Relaxed surfaces of CuPt2InSn2Zr3 (Imm2)

Miller indices refer to the conventional cell with roughly a = 4.5 Å, b = 13.5 Å, c = 6.3 Å. A slab's termination, or an adsorbate's site, needn't be the most stable one. Unless it was free, the lattice is the bulk crystal's, which may come from another functional.

A (101) slab (3 Cu, 3 In, 6 Pt, 6 Sn and 9 Zr atoms), relaxed in r2SCAN with the first 9 atoms held:
27
Lattice="7.7486 0 0 -3.8693 6.7133 0 0 0 24.187" pbc="T T F"
In 1.313 2.273 11.155
Sn 5.114 4.448 11.22
Sn 1.3 6.652 11.22
Pt 6.438 2.212 12.12
Cu 2.586 4.475 12.097
Pt -1.298 6.683 12.12
Zr 3.837 2.225 13.032
Zr 0.012 4.435 13.032
Zr 3.877 6.709 13.014
In 0 0.001 7.714
Sn 3.83 2.222 7.785
Sn 0.013 4.428 7.785
Cu 1.291 2.234 8.442
Pt 5.17 4.443 8.51
Pt 1.268 6.698 8.51
Zr 6.484 2.191 9.338
Zr 2.58 4.465 9.318
Zr -1.339 6.712 9.338
In 2.606 4.511 14.787
Sn 6.469 2.171 14.866
Sn -1.349 6.689 14.866
Cu 3.876 6.707 15.818
Pt 3.867 2.212 15.852
Pt -0.014 4.455 15.852
Zr 1.294 2.239 16.537
Zr 5.133 4.457 16.536
Zr 1.298 6.673 16.536

A (010) slab (2 Cu, 2 In, 4 Pt, 4 Sn and 6 Zr atoms), relaxed in r2SCAN:
18
Lattice="4.476 0 0 0 6.3311 0 0 0 26.192" pbc="T T F"
Sn 2.238 1.771 7.347
Pt 0 6.324 7.639
Zr 2.238 4.788 7.66
Zr 0 1.555 9.681
Cu 2.238 3.162 9.755
In 0 4.64 9.79
Sn 2.238 1.651 11.927
Pt 0 0.031 11.977
Zr 2.238 4.792 11.97
Zr 0 1.626 14.222
Pt 2.238 3.197 14.215
Sn 0 4.816 14.265
In 2.238 1.475 16.403
Cu 0 6.328 16.437
Zr 2.238 4.721 16.511
Zr 0 1.623 18.532
Pt 2.238 3.158 18.553
Sn 0 4.937 18.845

A (031) slab (3 Cu, 3 In, 6 Pt, 6 Sn and 9 Zr atoms), relaxed in r2SCAN with the first 9 atoms held:
27
Lattice="4.476 0 0 2.238 11.6275 0 0 0 24.1978" pbc="T T F"
Zr 4.476 2.596 11.198
Zr 2.238 6.504 11.153
Zr 4.476 10.339 11.158
Cu 0 -0.001 12.068
Pt 2.238 3.91 12.086
Pt 4.476 7.78 12.094
In 2.238 1.251 12.952
Sn 4.476 5.2 13.045
Sn 2.238 9.115 12.989
Zr 2.238 1.314 7.652
Zr 4.476 5.193 7.656
Zr 2.238 9.048 7.674
Cu 2.238 6.46 8.348
Pt 4.476 2.621 8.364
Pt 4.476 10.35 8.35
Sn 2.238 3.961 9.346
In 4.476 7.707 9.322
Sn 4.476 0.018 9.4
Zr 2.238 3.906 14.843
Zr 4.476 0.043 14.863
Zr 4.476 7.754 14.887
Pt 2.238 1.328 15.727
Cu 4.476 5.17 15.71
Pt 2.238 9.078 15.695
Sn 4.476 2.663 16.418
In 2.238 6.435 16.403
Sn 4.476 10.356 16.466

A (100) slab (5 Cu, 5 In, 10 Pt, 10 Sn and 15 Zr atoms), relaxed in r2SCAN:
45
Lattice="6.3311 0 0 0 13.418 0 0 0 23.952" pbc="T T F"
Sn 4.737 2.184 7.317
Sn 4.737 11.234 7.317
In 4.81 6.709 7.494
Cu 6.312 0 7.589
Zr 1.619 2.169 7.579
Zr 1.545 6.709 7.573
Zr 1.619 11.249 7.579
Pt 0.089 4.416 7.654
Pt 0.089 9.002 7.654
Zr 4.739 0 9.704
Pt 3.168 2.235 9.741
Zr 4.805 4.456 9.715
Cu 3.172 6.709 9.725
Zr 4.805 8.962 9.715
Pt 3.168 11.183 9.741
In 1.525 0 9.765
Sn 1.694 4.522 9.772
Sn 1.694 8.897 9.772
Cu 6.319 0 11.976
Zr 1.597 2.205 11.976
Sn 4.802 2.184 11.976
Pt 0.039 4.457 11.976
Zr 1.553 6.709 11.976
In 4.679 6.709 11.976
Pt 0.039 8.961 11.976
Zr 1.597 11.213 11.976
Sn 4.802 11.234 11.976
In 1.525 0 14.187
Zr 4.739 0 14.248
Pt 3.168 2.235 14.211
Sn 1.694 4.522 14.18
Zr 4.805 4.456 14.237
Cu 3.172 6.709 14.227
Sn 1.694 8.897 14.18
Zr 4.805 8.962 14.237
Pt 3.168 11.183 14.211
Pt 0.089 4.416 16.298
Pt 0.089 9.002 16.298
Cu 6.312 0 16.363
Zr 1.619 2.169 16.373
Zr 1.545 6.709 16.379
Zr 1.619 11.249 16.373
In 4.81 6.709 16.458
Sn 4.737 2.184 16.635
Sn 4.737 11.234 16.635

A (001) slab (4 Cu, 4 In, 8 Pt, 8 Sn and 12 Zr atoms), relaxed in r2SCAN with the first 15 atoms held:
36
Lattice="4.476 0 0 0 13.418 0 0 0 27.7011" pbc="T T F"
In 0 6.709 12.199
Zr 2.238 0 12.254
Sn 0 2.202 12.311
Zr 2.238 4.5 12.285
Zr 2.238 8.918 12.285
Sn 0 11.216 12.311
Cu 0 0 13.831
Pt 0 4.468 13.87
Pt 0 8.951 13.87
In 2.238 0 15.364
Zr 0 6.709 15.42
Zr 0 2.209 15.45
Sn 2.238 4.507 15.477
Sn 2.238 8.911 15.477
Zr 0 11.209 15.45
Cu 0 0 7.831
In 2.238 0 8.985
Sn 2.238 4.602 9.039
Sn 2.238 8.816 9.039
Zr 0 2.468 9.162
Zr 0 6.709 9.206
Zr 0 10.95 9.162
Pt 2.238 2.266 10.71
Cu 2.238 6.709 10.722
Pt 2.238 11.152 10.71
Pt 2.238 2.223 17.008
Cu 2.238 6.709 16.994
Pt 2.238 11.195 17.008
Zr 2.238 0 18.583
Zr 2.238 4.453 18.553
In 0 6.709 18.574
Zr 2.238 8.965 18.553
Sn 0 2.04 18.738
Sn 0 11.378 18.738
Pt 0 4.402 19.944
Pt 0 9.016 19.944

A (011) slab (3 Cu, 3 In, 6 Pt, 6 Sn and 9 Zr atoms), relaxed in r2SCAN with the first 13 atoms held:
27
Lattice="4.476 0 0 2.238 7.4183 0 0 0 31.7425" pbc="T T F"
Zr 2.238 2.028 11.8
Sn 4.476 0.061 12.791
Cu 4.476 2.701 13.226
Zr 4.476 5.39 13.748
In 2.238 3.355 14.612
Pt 2.238 6.096 15.167
Zr 4.476 1.395 15.633
Sn 4.476 6.746 16.637
Pt 2.238 2.041 17.08
Zr 2.238 4.73 17.525
Sn 4.476 2.762 18.517
Cu 4.476 5.403 18.952
Zr 2.238 0.673 19.473
Cu 4.476 0.081 7.628
Zr 4.476 2.686 8.223
In 2.238 0.639 8.821
Pt 2.238 3.448 9.426
Zr 2.238 6.105 9.92
Sn 4.476 4.06 10.941
Pt 4.476 6.763 11.367
In 2.238 6.071 20.311
Pt 4.476 1.358 20.888
Zr 4.476 4.051 21.352
Sn 2.238 2.115 22.458
Pt 2.238 4.858 22.732
Zr 4.476 0.164 23.281
Sn 4.476 5.722 23.947

A (130) slab (8 Cu, 8 In, 16 Pt, 16 Sn and 24 Zr atoms), relaxed in r2SCAN:
72
Lattice="6.3311 0 0 0 18.983 0 0 0 27.6627" pbc="T T F"
Pt 0.068 0.021 7.822
Pt 0.006 12.608 7.774
Cu 0.014 6.337 7.876
Sn 4.75 7.992 8.915
Sn 1.765 17.247 8.908
Sn 4.681 1.718 8.993
In 1.585 4.67 8.987
Sn 1.762 11.017 9.035
In 4.614 14.3 9
Zr 4.631 4.685 9.136
Zr 1.74 7.995 9.146
Zr 1.559 14.225 9.129
Zr 1.614 1.627 9.204
Zr 4.762 11.044 9.174
Zr 4.818 17.401 9.153
Cu 6.317 3.161 10.677
Pt 3.205 6.344 10.704
Pt 0.04 9.489 10.702
Cu 3.168 12.652 10.688
Pt 0.045 15.827 10.693
Pt 3.194 18.967 10.681
Zr 4.748 1.584 12.228
Zr 1.624 4.733 12.223
Sn 4.821 4.717 12.23
Zr 1.581 11.073 12.244
Sn 1.659 14.204 12.23
Zr 4.789 14.213 12.225
In 1.523 1.584 12.272
Sn 1.647 7.94 12.302
Zr 4.788 7.93 12.257
In 4.685 11.077 12.272
Zr 1.619 17.418 12.256
Sn 4.81 17.422 12.291
Cu 6.33 0 13.824
Pt 3.202 3.169 13.826
Pt 0.036 6.323 13.836
Cu 3.164 9.492 13.839
Pt 0.037 12.661 13.838
Pt 3.203 15.814 13.825
Zr 1.622 1.562 15.405
Sn 4.813 1.552 15.361
Sn 1.655 4.774 15.433
Zr 4.79 4.758 15.44
Zr 1.582 7.908 15.434
In 4.689 7.908 15.391
Sn 1.645 11.053 15.371
Zr 4.785 11.056 15.407
Zr 1.624 14.262 15.437
Sn 4.824 14.271 15.433
In 1.52 17.398 15.391
Zr 4.746 17.402 15.419
Pt 3.206 0.002 16.961
Pt 0.039 3.147 16.958
Cu 3.152 6.33 16.986
Pt 0.029 9.507 16.982
Pt 3.21 12.648 16.97
Cu 0.002 15.823 16.975
Zr 4.905 1.496 18.517
Zr 1.465 4.806 18.526
Zr 4.779 7.864 18.458
Zr 1.652 11.073 18.509
Zr 4.725 14.25 18.533
Zr 1.596 17.431 18.489
Sn 4.927 17.458 18.628
Sn 1.585 1.499 18.748
In 4.75 4.821 18.676
Sn 1.516 7.774 18.67
In 1.448 14.174 18.663
Sn 4.931 11.227 18.755
Cu 3.179 3.155 19.786
Pt 3.234 9.471 19.841
Pt 3.172 15.866 19.888

A (021) slab (5 Cu, 5 In, 10 Pt, 10 Sn and 15 Zr atoms), relaxed in r2SCAN with the first 17 atoms held:
45
Lattice="4.476 0 0 0 18.4493 0 0 0 27.256" pbc="T T F"
Pt 2.238 0.568 11.707
Zr 0 7.063 12.105
Sn 2.238 16.301 12.128
Cu 0 4.345 12.443
Sn 0 1.7 12.849
Zr 2.238 10.902 12.834
Pt 2.238 8.174 13.235
In 2.238 5.397 13.558
Zr 0 14.66 13.598
Pt 0 11.966 14.01
Zr 2.238 0.011 14.407
Sn 0 9.249 14.43
Cu 2.238 15.742 14.745
Zr 0 3.849 15.137
Sn 2.238 13.097 15.151
Pt 0 1.122 15.537
In 0 16.794 15.86
Zr 0 2.731 7.772
Cu 0 0.066 7.948
Zr 2.238 6.561 8.36
Pt 2.238 3.901 8.597
In 2.238 0.991 8.907
Zr 0 10.337 9.143
Pt 0 7.679 9.332
Sn 0 4.943 9.862
Zr 2.238 14.118 9.904
Cu 2.238 11.433 10.079
Sn 2.238 8.787 10.562
Zr 0 17.92 10.563
Pt 0 15.222 10.858
Zr 2.238 3.244 11.291
In 0 12.456 11.276
Zr 2.238 7.638 15.942
Pt 2.238 4.951 16.274
Sn 2.238 2.258 16.774
Zr 0 11.423 16.754
Cu 0 8.717 17.042
Sn 0 6.1 17.247
Zr 2.238 15.292 17.483
Pt 2.238 12.58 17.809
In 2.238 9.829 17.965
Zr 0 0.743 18.198
Pt 0 16.443 18.548
Sn 0 13.719 18.795
Sn 2.238 17.649 19.446

A (051) slab (5 Cu, 5 In, 10 Pt, 10 Sn and 15 Zr atoms), relaxed in r2SCAN with the first 16 atoms held:
45
Lattice="4.476 0 0 2.238 17.191 0 0 0 27.7197" pbc="T T F"
Zr 4.476 0.628 11.568
In 2.238 7.24 11.971
Pt 2.238 2.075 12.216
Zr 4.476 14.01 12.442
Sn 4.476 3.569 12.807
Pt 2.238 15.483 13.03
Zr 2.238 10.206 13.228
Sn 4.476 16.947 13.693
Cu 4.476 11.657 13.843
Zr 4.476 6.457 14.038
In 2.238 13.069 14.442
Pt 2.238 7.904 14.687
Zr 2.238 2.648 14.912
Sn 4.476 9.398 15.278
Pt 4.476 4.121 15.501
Zr 2.238 16.035 15.699
Zr 4.476 2.428 7.746
Pt 2.238 3.743 8.232
Zr 4.476 15.757 8.405
Sn 4.476 5.411 8.656
Cu 2.238 17.167 8.839
Zr 2.238 11.987 9.259
In 2.238 1.342 9.546
Pt 4.476 13.423 9.675
Zr 4.476 8.155 9.979
Sn 2.238 14.939 10.335
Pt 2.238 9.614 10.494
Zr 2.238 4.396 10.77
Sn 4.476 11.083 11.227
Cu 4.476 5.837 11.383
Sn 2.238 5.581 16.171
Cu 2.238 0.295 16.268
Zr 4.476 12.353 16.569
In 4.476 1.682 16.832
Pt 2.238 13.763 17.141
Zr 2.238 8.455 17.423
Pt 4.476 9.925 17.924
Sn 4.476 15.225 17.865
Zr 4.476 4.6 18.211
Sn 2.238 11.35 18.392
Zr 2.238 0.816 18.819
Cu 2.238 6.031 18.801
In 4.476 7.447 19.17
Pt 4.476 2.266 19.476
Sn 2.238 3.665 20.05

A (132) slab (5 Cu, 5 In, 10 Pt, 10 Sn and 15 Zr atoms), relaxed in r2SCAN with the first 9 atoms held:
45
Lattice="7.7486 0 0 0.0009 10.9646 0 0 0 24.0477" pbc="T T F"
Zr 7.707 2.72 12.023
Pt 2.56 3.632 12.036
In 5.183 4.597 11.976
Cu 5.163 7.31 12.011
Sn 7.691 8.187 12.038
Zr 5.161 10.047 12.015
Pt 7.735 10.942 12.041
Sn 2.584 0.877 12.072
Zr 2.589 6.375 12.05
Sn 2.526 0.851 7.371
Sn 5.277 4.472 7.38
Cu 7.702 0.042 7.646
In 7.586 8.391 7.594
Zr 5.077 10.114 7.584
Zr 7.727 2.716 7.655
Pt 2.555 3.633 7.714
Zr 2.672 6.286 7.665
Pt 5.09 7.333 7.708
Zr 6.426 6.356 9.746
In 6.454 0.952 9.764
Zr 3.877 2.738 9.79
Cu 6.445 3.652 9.787
Sn 1.196 4.537 9.837
Pt 1.288 7.271 9.757
Zr 1.267 10.058 9.762
Pt 3.863 10.956 9.792
Sn 3.848 8.228 9.882
Sn 6.359 0.911 14.233
In 3.861 8.266 14.176
Zr 3.876 2.782 14.271
Pt 6.454 3.641 14.283
Sn 1.279 4.531 14.301
Zr 6.411 6.383 14.29
Pt 1.28 7.275 14.272
Zr 1.263 10.004 14.316
Cu 3.869 10.961 14.282
Pt 7.678 0.007 16.358
In 2.472 1.045 16.411
Cu 2.547 3.673 16.398
Zr 2.563 6.36 16.42
Pt 5.129 7.27 16.388
Zr 5.231 9.93 16.37
Zr 7.689 2.769 16.493
Sn 5.124 4.482 16.707
Sn 0.059 8.141 16.735

A (112) slab (5 Cu, 5 In, 10 Pt, 10 Sn and 15 Zr atoms), relaxed in r2SCAN with the first 18 atoms held:
45
Lattice="7.7486 0 0 -2.5765 9.6681 0 0 0 27.734" pbc="T T F"
Sn 1.235 0.334 11.814
Pt 2.571 2.743 11.802
Zr 3.837 5.176 11.794
Cu 6.455 0.691 12.616
Zr -0.003 3.105 12.62
In 2.606 7.964 12.576
Zr 3.881 1.008 13.496
Sn -1.287 5.827 13.518
Pt -0.018 8.273 13.492
Pt 3.864 6.196 14.34
Zr 5.13 8.629 14.332
Sn 2.527 3.787 14.352
In 6.475 1.749 15.114
Cu -0.001 4.144 15.154
Zr 1.29 6.558 15.158
Pt 3.852 2.058 16.03
Zr 5.174 4.461 16.034
Sn 0.006 9.28 16.056
In -0.02 1.141 7.616
Cu 1.217 3.428 7.644
Zr 6.423 3.918 8.519
Pt 5.187 1.428 8.561
Sn 1.314 8.687 8.605
Sn 5.095 6.539 9.105
Zr 2.581 1.731 9.244
Pt -1.272 9.004 9.302
In 1.352 4.578 10.013
Cu 2.6 6.908 10.068
Zr 3.882 9.258 10.051
Zr -0.008 7.201 10.938
Sn 5.17 2.384 11.045
Pt 6.433 4.809 10.972
Pt 5.146 9.64 16.849
Zr 1.236 2.411 16.861
Sn 3.796 7.279 16.875
In -0.006 5.307 17.621
Zr 5.194 0.433 17.789
Cu 1.289 7.669 17.755
Sn 3.792 3.04 18.635
Pt 5.141 5.574 18.577
Zr -1.318 7.964 18.575
Zr 2.578 5.865 19.207
Pt 1.207 3.492 19.263
Sn -0.014 0.916 19.512
Zr 6.359 3.525 19.812
